Relaxed structures: I4/mmm HfH2(101) on Pm-3n V3Ge(111)

4 cells of HfH2(101) on 1 of V3Ge(111), with [010] along [10-1]; the film is strained by +4.9% and −3.1% in the plane and −0.8% along its normal. The learned potential PET-MAD placed the film on the substrate, for up to three pairs of terminations. DFT then relaxed up to 6 Å on each side of the interface, with the rest of the substrate held and the rest of the film rigid, and the same atoms of each slab alone.

The interface (9 Ge, 32 H, 16 Hf and 27 V atoms), relaxed in r2SCAN+rVV10:
84
Lattice="6.6889 0 0 -3.3445 5.7928 0 0 0 35.84" pbc="T T F"
Ge 3.335 5.79 6.804
V 4.091 0.483 7.481
V 1.71 1.997 7.479
V 4.218 3.307 7.479
Ge -0.004 3.861 8.148
V 1.689 0.102 8.715
V 5.751 1.415 8.716
V 2.582 4.275 8.716
Ge 3.341 1.931 9.513
V 0.837 2.383 10.108
V -1.704 3.874 10.111
V 0.858 5.33 10.109
Ge 6.686 0 10.777
V 2.495 0.468 11.479
V 5.034 1.928 11.476
V 2.502 3.397 11.478
Ge 0 3.862 12.133
V 5.017 0 12.816
V 0.836 1.448 12.816
V -2.508 4.345 12.816
Ge 3.345 1.933 13.498
V -0.863 2.38 14.16
V 1.72 3.86 14.161
V -0.852 5.356 14.159
Ge 0 0.002 14.846
V 4.202 0.508 15.569
V 1.679 1.906 15.565
V 4.153 3.388 15.569
Ge 0.001 3.865 16.04
V -0.8 1.446 16.936
V 2.501 4.381 16.931
V -1.688 5.774 16.928
Ge 3.345 1.934 17.647
V 0.922 2.662 18.07
V -1.509 3.675 18.061
V 0.591 5.268 18.063
H -3.338 5.789 19.542
H 1.546 2.773 19.735
H -1.71 3.07 19.727
H 0.181 5.732 19.733
Hf 1.736 0.793 19.964
Hf 5.142 1.092 19.975
Hf 3.181 3.902 19.993
Hf 0 3.856 20.45
H 3.351 1.915 20.79
H 0.084 1.869 20.914
H -1.753 4.782 20.918
H 1.683 4.902 20.919
H 1.678 0.902 22.18
H 5.04 0.915 22.181
H 3.349 3.817 22.184
H 0.013 3.806 22.434
Hf 3.354 1.874 22.837
Hf 0.004 1.849 22.902
Hf -1.68 4.793 22.913
Hf 1.709 4.787 22.912
H 1.697 2.801 23.579
H 5.017 2.802 23.579
H 0.015 5.723 23.582
H 3.357 5.717 23.566
H 0.03 1.71 24.968
H 3.374 1.71 24.968
H -1.642 4.606 24.968
H 1.702 4.606 24.968
Hf 1.702 2.652 25.612
Hf 5.046 2.652 25.612
Hf 0.029 5.549 25.612
Hf 3.374 5.549 25.612
H 1.702 0.695 26.339
H 5.047 0.695 26.339
H 0.03 3.591 26.339
H 3.375 3.591 26.339
H 1.716 2.446 27.684
H 5.06 2.446 27.684
H 0.044 5.342 27.684
H 3.388 5.342 27.684
Hf 1.718 0.497 28.349
Hf 5.062 0.497 28.349
Hf 0.045 3.394 28.349
Hf 3.39 3.394 28.349
H 0.042 1.46 29.123
H 3.386 1.46 29.123
H -1.63 4.356 29.123
H 1.714 4.356 29.123

The slab of Pm-3n V3Ge(111) alone (9 Ge and 27 V atoms), relaxed in r2SCAN+rVV10:
36
Lattice="6.6889 0 0 -3.3445 5.7928 0 0 0 25.6" pbc="T T F"
Ge 3.335 5.79 7.157
V 4.091 0.483 7.834
V 1.71 1.997 7.832
V 4.218 3.307 7.832
Ge -0.004 3.861 8.501
V 1.689 0.102 9.068
V 5.751 1.415 9.069
V 2.582 4.275 9.07
Ge 3.341 1.931 9.866
V 0.837 2.383 10.461
V -1.704 3.874 10.464
V 0.858 5.33 10.462
Ge 6.686 0 11.13
V 2.495 0.468 11.832
V 5.034 1.928 11.829
V 2.502 3.397 11.831
Ge 0 3.862 12.487
V 5.017 0 13.169
V 0.836 1.448 13.169
V -2.508 4.345 13.169
Ge 3.345 1.931 13.871
V -0.855 2.378 14.515
V 1.713 3.863 14.516
V -0.858 5.346 14.516
Ge 6.688 0 15.197
V 4.212 0.467 15.937
V 1.641 1.911 15.936
V 4.175 3.416 15.939
Ge -0.002 3.862 16.402
V -0.736 1.528 17.258
V 2.384 4.392 17.257
V -1.652 5.665 17.256
Ge 3.342 1.93 17.919
V 0.903 2.664 18.462
V -1.489 3.671 18.462
V 0.578 5.244 18.461

The strained slab of I4/mmm HfH2(101) alone (32 H and 16 Hf atoms), relaxed in r2SCAN+rVV10:
48
Lattice="6.6889 0 0 -3.3445 5.7928 0 0 0 23.04" pbc="T T F"
H -0.016 0.56 6.695
H 3.329 0.56 6.695
H -1.688 3.456 6.695
H 1.657 3.456 6.695
Hf 1.658 1.533 7.528
Hf 5.003 1.533 7.528
Hf -0.014 4.429 7.528
Hf 3.33 4.429 7.528
H -0.012 2.451 8.126
H 3.332 2.451 8.126
H -1.684 5.348 8.126
H 1.66 5.348 8.126
H 1.669 1.22 9.489
H 5.013 1.22 9.489
H -0.004 4.116 9.489
H 3.341 4.116 9.489
Hf 0 2.12 10.194
Hf 3.344 2.12 10.194
Hf -1.672 5.017 10.194
Hf 1.672 5.017 10.194
H 0.003 0.144 10.844
H 3.347 0.144 10.844
H -1.67 3.041 10.844
H 1.675 3.041 10.844
H 0.025 1.784 12.212
H 3.369 1.784 12.212
H -1.647 4.68 12.212
H 1.697 4.68 12.212
Hf 1.697 2.726 12.856
Hf 5.041 2.726 12.856
Hf 0.025 5.623 12.856
Hf 3.369 5.623 12.856
H 1.698 0.769 13.583
H 5.042 0.769 13.583
H 0.025 3.665 13.583
H 3.37 3.665 13.583
H 1.711 2.52 14.928
H 5.055 2.52 14.928
H 0.039 5.417 14.928
H 3.383 5.417 14.928
Hf 1.713 0.572 15.593
Hf 5.057 0.572 15.593
Hf 0.04 3.468 15.593
Hf 3.385 3.468 15.593
H 0.037 1.534 16.367
H 3.381 1.534 16.367
H -1.635 4.43 16.367
H 1.709 4.43 16.367

The interface (9 Ge, 32 H, 16 Hf and 27 V atoms), relaxed in r2SCAN+rVV10:
84
Lattice="6.6889 0 0 -3.3445 5.7928 0 0 0 35.84" pbc="T T F"
V 4.018 0.544 7.01
V 1.8 2.017 7.011
V 4.191 3.204 7.01
Ge -0.006 3.858 7.512
V 1.689 0.103 8.165
V 5.749 1.416 8.167
V 2.584 4.271 8.165
Ge 3.341 1.928 9.065
V 0.805 2.376 9.523
V -1.694 3.905 9.523
V 0.881 5.302 9.522
Ge 3.342 5.792 10.241
V 5.051 1.931 10.947
V 2.49 3.409 10.949
V 2.49 0.45 10.951
Ge -0.001 3.861 11.576
V 5.017 0 12.266
V 0.836 1.448 12.266
V -2.508 4.345 12.266
Ge 3.344 1.934 12.96
V -0.849 2.406 13.638
V 1.689 3.863 13.633
V -0.843 5.332 13.634
Ge -0.001 0.006 14.314
V 4.188 0.473 15.017
V 1.644 1.943 15.012
V 4.191 3.407 15.012
Ge -0.002 3.874 15.623
V 1.752 0.003 16.323
V -0.867 1.535 16.317
V 2.458 4.299 16.323
Ge 3.338 1.947 17.067
V 0.876 2.534 17.665
V -1.623 3.791 17.661
V 0.737 5.328 17.652
Ge 0.002 0.02 18.032
H 1.599 2.812 19.332
H -1.716 3.033 19.334
H 0.148 5.785 19.331
Hf 1.744 0.867 19.862
Hf 5.105 1.078 19.893
Hf 3.232 3.898 19.891
Hf 0.001 3.875 20.041
H 3.355 1.933 20.578
H 0.009 0.02 20.74
H 0.074 1.977 20.67
H -1.666 4.765 20.679
H 1.619 4.853 20.679
H 1.694 0.889 21.974
H 5.034 0.892 21.983
H 3.362 3.789 21.982
H 0.02 3.782 22.077
Hf 0.02 1.847 22.677
Hf 3.363 1.843 22.651
Hf -1.646 4.737 22.689
Hf 1.686 4.736 22.686
H 1.702 2.766 23.338
H 5.032 2.766 23.34
H 0.022 5.678 23.342
H 3.366 5.676 23.316
H 0.042 1.611 24.724
H 3.386 1.611 24.724
H -1.63 4.508 24.724
H 1.714 4.508 24.724
Hf 1.714 2.554 25.369
Hf 5.058 2.554 25.369
Hf 0.041 5.45 25.369
Hf 3.386 5.45 25.369
H 1.715 0.596 26.096
H 5.059 0.596 26.096
H 0.042 3.493 26.096
H 3.387 3.493 26.096
H 1.728 2.348 27.44
H 5.072 2.348 27.44
H 0.055 5.244 27.44
H 3.4 5.244 27.44
Hf 1.73 0.399 28.106
Hf 5.074 0.399 28.106
Hf 0.057 3.295 28.106
Hf 3.402 3.295 28.106
H 0.054 1.361 28.88
H 3.398 1.361 28.88
H -1.618 4.258 28.88
H 1.726 4.258 28.88

The slab of Pm-3n V3Ge(111) alone (9 Ge and 27 V atoms), relaxed in r2SCAN+rVV10:
36
Lattice="6.6889 0 0 -3.3445 5.7928 0 0 0 25.6" pbc="T T F"
V 4.018 0.544 7.159
V 1.8 2.017 7.161
V 4.191 3.204 7.159
Ge -0.006 3.858 7.662
V 1.689 0.103 8.314
V 5.749 1.416 8.316
V 2.584 4.271 8.314
Ge 3.341 1.928 9.215
V 0.805 2.376 9.673
V -1.694 3.905 9.672
V 0.881 5.302 9.672
Ge 3.342 5.792 10.391
V 2.49 0.45 11.1
V 5.051 1.931 11.097
V 2.49 3.409 11.098
Ge -0.001 3.861 11.725
V 5.017 0 12.415
V 0.836 1.448 12.415
V -2.508 4.345 12.415
Ge 3.344 1.93 13.105
V -0.852 2.386 13.788
V 1.703 3.861 13.79
V -0.854 5.335 13.79
Ge 6.687 0 14.459
V 4.209 0.457 15.13
V 1.634 1.916 15.128
V 4.181 3.419 15.131
Ge -0.003 3.86 15.744
V -0.795 1.522 16.544
V 2.417 4.346 16.544
V -1.632 5.716 16.545
Ge 3.343 1.93 17.077
V 0.924 2.458 17.74
V -1.681 3.765 17.738
V 0.744 5.361 17.739
Ge 6.685 0.002 18.415
